Relaxed structures: P63mc GaN(10-10) on I41/amd TaBO4(100)

4 cells of GaN(10-10) on 2 of TaBO4(100), with [1-21-3] along [010]; the film is strained by +4.4% and −1.1% in the plane and −0.5% along its normal. The learned potential PET-MAD placed the film on the substrate, for up to three pairs of terminations. DFT then relaxed up to 6 Å on each side of the interface, with the rest of the substrate held and the rest of the film rigid, and the same atoms of each slab alone.

The interface (24 B, 56 Ga, 56 N, 96 O and 24 Ta atoms), relaxed in r2SCAN+rVV10:
256
Lattice="0 6.2031 0 -10.9728 0 0 0 0 50.4" pbc="T T F"
O -5.777 0 6.923
O -0.29 0 6.923
O -6.567 3.1 6.922
O -1.08 3.1 6.922
O -7.854 1.083 7.874
O -2.368 1.083 7.874
O -9.975 2.015 7.871
O -4.489 2.015 7.871
B -5.508 3.099 7.88
B -0.021 3.099 7.88
O -9.976 4.185 7.87
O -4.489 4.185 7.87
O -7.853 5.117 7.873
O -2.366 5.117 7.873
B -6.835 6.201 7.881
B -1.348 6.201 7.881
Ta -8.14 3.101 8.055
Ta -2.653 3.101 8.055
Ta -9.689 6.201 8.056
Ta -4.203 6.201 8.056
O -6.396 3.1 9.156
O -0.909 3.1 9.156
O -5.947 6.202 9.155
O -0.46 6.202 9.155
O -8.626 3.103 10.007
O -3.14 3.103 10.007
O -9.203 6.202 10.008
O -3.717 6.202 10.008
Ta -5.496 0 11.123
Ta -0.01 0 11.123
O -7.279 1.11 11.132
O -1.793 1.11 11.132
O -10.55 1.991 11.134
O -5.064 1.991 11.134
B -9.596 3.101 11.128
Ta -6.847 3.101 11.123
B -4.11 3.101 11.128
Ta -1.361 3.101 11.123
O -10.551 4.211 11.133
O -5.064 4.211 11.133
O -7.28 5.092 11.132
O -1.793 5.092 11.132
B -8.233 6.202 11.127
B -2.747 6.202 11.127
O -9.191 0 12.235
O -3.704 0 12.235
O -8.64 3.102 12.235
O -3.154 3.102 12.235
O -5.897 0 13.116
O -0.411 0 13.116
O -6.447 3.102 13.116
O -0.961 3.102 13.116
Ta -9.601 0 14.226
B -6.858 0 14.226
Ta -4.115 0 14.226
B -1.372 0 14.226
O -7.819 1.111 14.226
O -2.333 1.111 14.226
O -10.012 1.991 14.226
O -4.526 1.991 14.226
Ta -8.23 3.102 14.226
B -5.486 3.102 14.226
Ta -2.743 3.102 14.226
B 0 3.102 14.226
O -10.012 4.212 14.226
O -4.526 4.212 14.226
O -7.819 5.093 14.226
O -2.333 5.093 14.226
O -5.897 0 15.337
O -0.411 0 15.337
O -6.447 3.102 15.337
O -0.961 3.102 15.337
O -9.191 0 16.217
O -3.704 0 16.217
O -8.64 3.102 16.217
O -3.154 3.102 16.217
B -8.23 0 17.328
Ta -5.486 0 17.328
B -2.743 0 17.328
Ta 0 0 17.328
O -7.269 1.111 17.328
O -1.782 1.111 17.328
O -10.562 1.991 17.328
O -5.076 1.991 17.328
B -9.601 3.102 17.328
Ta -6.858 3.102 17.328
B -4.115 3.102 17.328
Ta -1.372 3.102 17.328
O -10.562 4.212 17.328
O -5.076 4.212 17.328
O -7.269 5.093 17.328
O -1.782 5.093 17.328
O -9.191 0 18.438
O -3.704 0 18.438
O -8.64 3.102 18.438
O -3.154 3.102 18.438
O -5.897 0 19.319
O -0.411 0 19.319
O -6.447 3.102 19.319
O -0.961 3.102 19.319
B -6.844 0.004 20.448
O -7.807 1.117 20.413
O -2.328 1.105 20.447
O -10.023 1.986 20.417
O -4.523 1.995 20.43
Ta -8.254 3.1 20.401
B -5.463 3.102 20.389
O -10.018 4.212 20.415
O -4.528 4.213 20.429
O -7.805 5.087 20.422
O -2.331 5.096 20.434
Ta -9.586 6.201 20.392
B -1.381 6.199 20.412
Ta -4.123 0.001 20.453
Ta -2.725 3.103 20.471
B -0.022 3.1 20.456
O -6.447 3.098 21.521
O -0.386 6.181 21.518
O -5.889 0.018 21.573
O -0.964 3.104 21.578
O -9.144 0.013 22.34
O -8.685 3.099 22.372
O -3.708 6.187 22.448
O -3.184 3.111 22.452
Ta -6.872 3.12 23.398
Ta -10.889 6.199 23.423
B -2.735 0.026 23.548
O -1.691 1.084 23.547
O -7.244 5.112 23.505
B -8.268 6.187 23.546
O -7.29 1.113 23.588
O -10.52 1.988 23.639
B -9.576 3.105 23.567
B -4.069 3.083 23.639
O -10.576 4.182 23.638
O -5.152 2.015 23.702
Ta -1.408 3.071 23.722
O -5.1 4.199 23.698
O -1.735 5.112 23.674
Ta -5.502 6.194 23.674
O -8.478 3.226 24.55
O -9.293 6.081 24.538
O -3.649 0.159 24.629
O -3.124 2.959 24.659
N -6.23 0.002 25.949
N -0.906 3.074 25.986
Ga -8.263 3.084 26.45
Ga -10.889 4.651 26.422
Ga -2.813 6.178 26.387
Ga -5.359 1.614 26.47
N -9.141 1.518 26.558
N -3.645 4.601 26.631
Ga -8.089 0.097 26.974
Ga -10.893 1.66 27.035
N -6.416 3.085 27.027
Ga -2.618 3.178 27.047
N -0.944 6.159 26.961
N -9.141 4.621 27.15
Ga -5.382 4.792 27.085
N -3.633 1.508 27.2
N -7.725 0.671 28.907
N -10.575 2.272 28.931
Ga -1.289 5.498 28.947
Ga -4.027 0.852 29.005
Ga -6.767 2.4 28.962
N -2.237 3.778 28.955
Ga -9.521 3.964 28.985
N -5.089 5.377 28.975
N -2.288 0.686 29.846
Ga -9.48 0.896 29.786
N -5.039 2.277 29.848
N -7.788 3.789 29.842
Ga -3.992 3.995 29.805
N -10.527 5.382 29.836
Ga -1.271 2.412 29.869
Ga -6.769 5.518 29.869
Ga -2.644 0.093 31.671
N -9.153 1.476 31.669
Ga -5.388 1.644 31.671
N -0.924 3.027 31.669
Ga -8.131 3.195 31.671
N -3.667 4.578 31.669
Ga -10.874 4.745 31.671
N -6.41 6.129 31.669
Ga -8.131 0.093 32.586
N -3.666 1.476 32.587
Ga -10.874 1.644 32.586
N -6.41 3.027 32.587
Ga -2.645 3.195 32.586
N -9.153 4.578 32.587
Ga -5.388 4.746 32.586
N -0.923 6.128 32.587
N -7.782 0.701 34.411
Ga -4.016 0.868 34.412
N -10.525 2.252 34.411
Ga -6.759 2.419 34.412
N -2.295 3.803 34.411
Ga -9.503 3.97 34.412
N -5.039 5.353 34.411
Ga -1.273 5.521 34.412
N -2.295 0.701 35.329
Ga -9.503 0.869 35.327
N -5.038 2.252 35.329
Ga -1.273 2.42 35.327
N -7.781 3.802 35.329
Ga -4.016 3.97 35.327
N -10.524 5.353 35.329
Ga -6.759 5.521 35.327
Ga -2.644 0.093 37.153
N -9.153 1.476 37.152
Ga -5.388 1.644 37.153
N -0.924 3.027 37.152
Ga -8.131 3.195 37.153
N -3.667 4.578 37.152
Ga -10.874 4.745 37.153
N -6.41 6.129 37.152
Ga -8.131 0.093 38.069
N -3.666 1.476 38.07
Ga -10.874 1.644 38.069
N -6.41 3.027 38.07
Ga -2.645 3.195 38.069
N -9.153 4.578 38.07
Ga -5.388 4.746 38.069
N -0.923 6.128 38.07
N -7.777 0.708 39.897
Ga -4.004 0.883 39.906
N -10.52 2.259 39.897
Ga -6.747 2.434 39.906
N -2.291 3.81 39.897
Ga -9.491 3.985 39.906
N -5.034 5.36 39.897
Ga -1.261 5.536 39.906
N -2.293 0.699 40.804
Ga -9.511 0.851 40.757
N -5.036 2.25 40.804
Ga -1.281 2.402 40.757
N -7.779 3.8 40.804
Ga -4.024 3.953 40.757
N -10.522 5.351 40.804
Ga -6.767 5.504 40.757
Ga -2.625 0.119 42.722
N -9.137 1.502 42.662
Ga -5.368 1.67 42.722
N -0.907 3.053 42.662
Ga -8.111 3.221 42.722
N -3.65 4.604 42.662
Ga -10.854 4.771 42.722
N -6.393 6.155 42.662
Ga -10.953 1.496 43.246
Ga -2.723 3.047 43.246
Ga -5.466 4.598 43.246
Ga -8.21 6.148 43.246
N -3.65 1.502 43.492
N -6.393 3.053 43.492
N -9.136 4.604 43.492
N -0.907 6.154 43.492

The strained slab of P63mc GaN(10-10) alone (56 Ga and 56 N atoms), relaxed in r2SCAN+rVV10:
112
Lattice="0 6.2031 0 -10.9728 0 0 0 0 30.72" pbc="T T F"
N -9.14 1.501 6.746
N -0.91 3.052 6.746
N -3.654 4.603 6.746
N -6.397 6.154 6.747
Ga -5.476 1.499 6.979
Ga -8.219 3.05 6.979
Ga -10.962 4.601 6.979
Ga -2.732 6.152 6.979
Ga -8.116 0.118 7.505
Ga -10.859 1.669 7.505
Ga -2.629 3.22 7.505
Ga -5.372 4.771 7.505
N -3.658 1.506 7.569
N -6.401 3.056 7.569
N -9.145 4.607 7.569
N -0.915 6.158 7.569
N -7.783 0.7 9.43
N -10.527 2.25 9.43
N -2.297 3.801 9.43
N -5.04 5.352 9.43
Ga -4.028 0.853 9.468
Ga -6.772 2.404 9.468
Ga -9.515 3.954 9.468
Ga -1.285 5.505 9.468
N -2.294 0.709 10.333
Ga -9.494 0.885 10.322
N -5.038 2.259 10.333
Ga -1.265 2.436 10.322
N -7.781 3.81 10.333
Ga -4.008 3.987 10.322
N -10.524 5.361 10.333
Ga -6.751 5.537 10.322
Ga -2.647 0.094 12.161
N -9.156 1.478 12.16
Ga -5.391 1.645 12.161
N -0.927 3.028 12.16
Ga -8.134 3.196 12.161
N -3.67 4.579 12.16
Ga -10.877 4.746 12.161
N -6.413 6.13 12.16
Ga -8.134 0.094 13.077
N -3.669 1.477 13.078
Ga -10.877 1.645 13.077
N -6.413 3.028 13.078
Ga -2.647 3.196 13.077
N -9.156 4.579 13.078
Ga -5.391 4.747 13.077
N -0.926 6.13 13.078
N -7.785 0.702 14.901
Ga -4.019 0.869 14.903
N -10.528 2.253 14.901
Ga -6.762 2.42 14.903
N -2.298 3.804 14.901
Ga -9.505 3.971 14.903
N -5.042 5.354 14.901
Ga -1.276 5.522 14.903
N -2.298 0.702 15.819
Ga -9.505 0.87 15.818
N -5.041 2.253 15.819
Ga -1.276 2.421 15.818
N -7.784 3.803 15.819
Ga -4.019 3.971 15.818
N -10.527 5.354 15.819
Ga -6.762 5.522 15.818
Ga -2.647 0.094 17.644
N -9.156 1.478 17.643
Ga -5.391 1.645 17.644
N -0.927 3.028 17.643
Ga -8.134 3.196 17.644
N -3.67 4.579 17.643
Ga -10.877 4.746 17.644
N -6.413 6.13 17.643
Ga -8.134 0.094 18.559
N -3.669 1.477 18.561
Ga -10.877 1.645 18.559
N -6.413 3.028 18.561
Ga -2.647 3.196 18.559
N -9.156 4.579 18.561
Ga -5.391 4.747 18.559
N -0.926 6.13 18.561
N -7.78 0.709 20.388
Ga -4.007 0.884 20.396
N -10.523 2.26 20.388
Ga -6.75 2.435 20.396
N -2.293 3.811 20.388
Ga -9.494 3.986 20.396
N -5.037 5.361 20.388
Ga -1.264 5.537 20.396
Ga -9.513 0.853 21.247
Ga -1.284 2.403 21.247
Ga -4.027 3.954 21.247
Ga -6.77 5.505 21.247
N -2.296 0.7 21.295
N -5.039 2.251 21.295
N -7.782 3.801 21.295
N -10.525 5.352 21.295
Ga -2.628 0.12 23.213
N -9.139 1.503 23.153
Ga -5.371 1.671 23.213
N -0.91 3.054 23.153
Ga -8.114 3.222 23.213
N -3.653 4.605 23.153
Ga -10.857 4.772 23.213
N -6.396 6.156 23.153
Ga -10.956 1.497 23.736
Ga -2.726 3.048 23.736
Ga -5.469 4.598 23.736
Ga -8.212 6.149 23.736
N -3.653 1.503 23.983
N -6.396 3.054 23.983
N -9.139 4.604 23.983
N -0.909 6.155 23.983
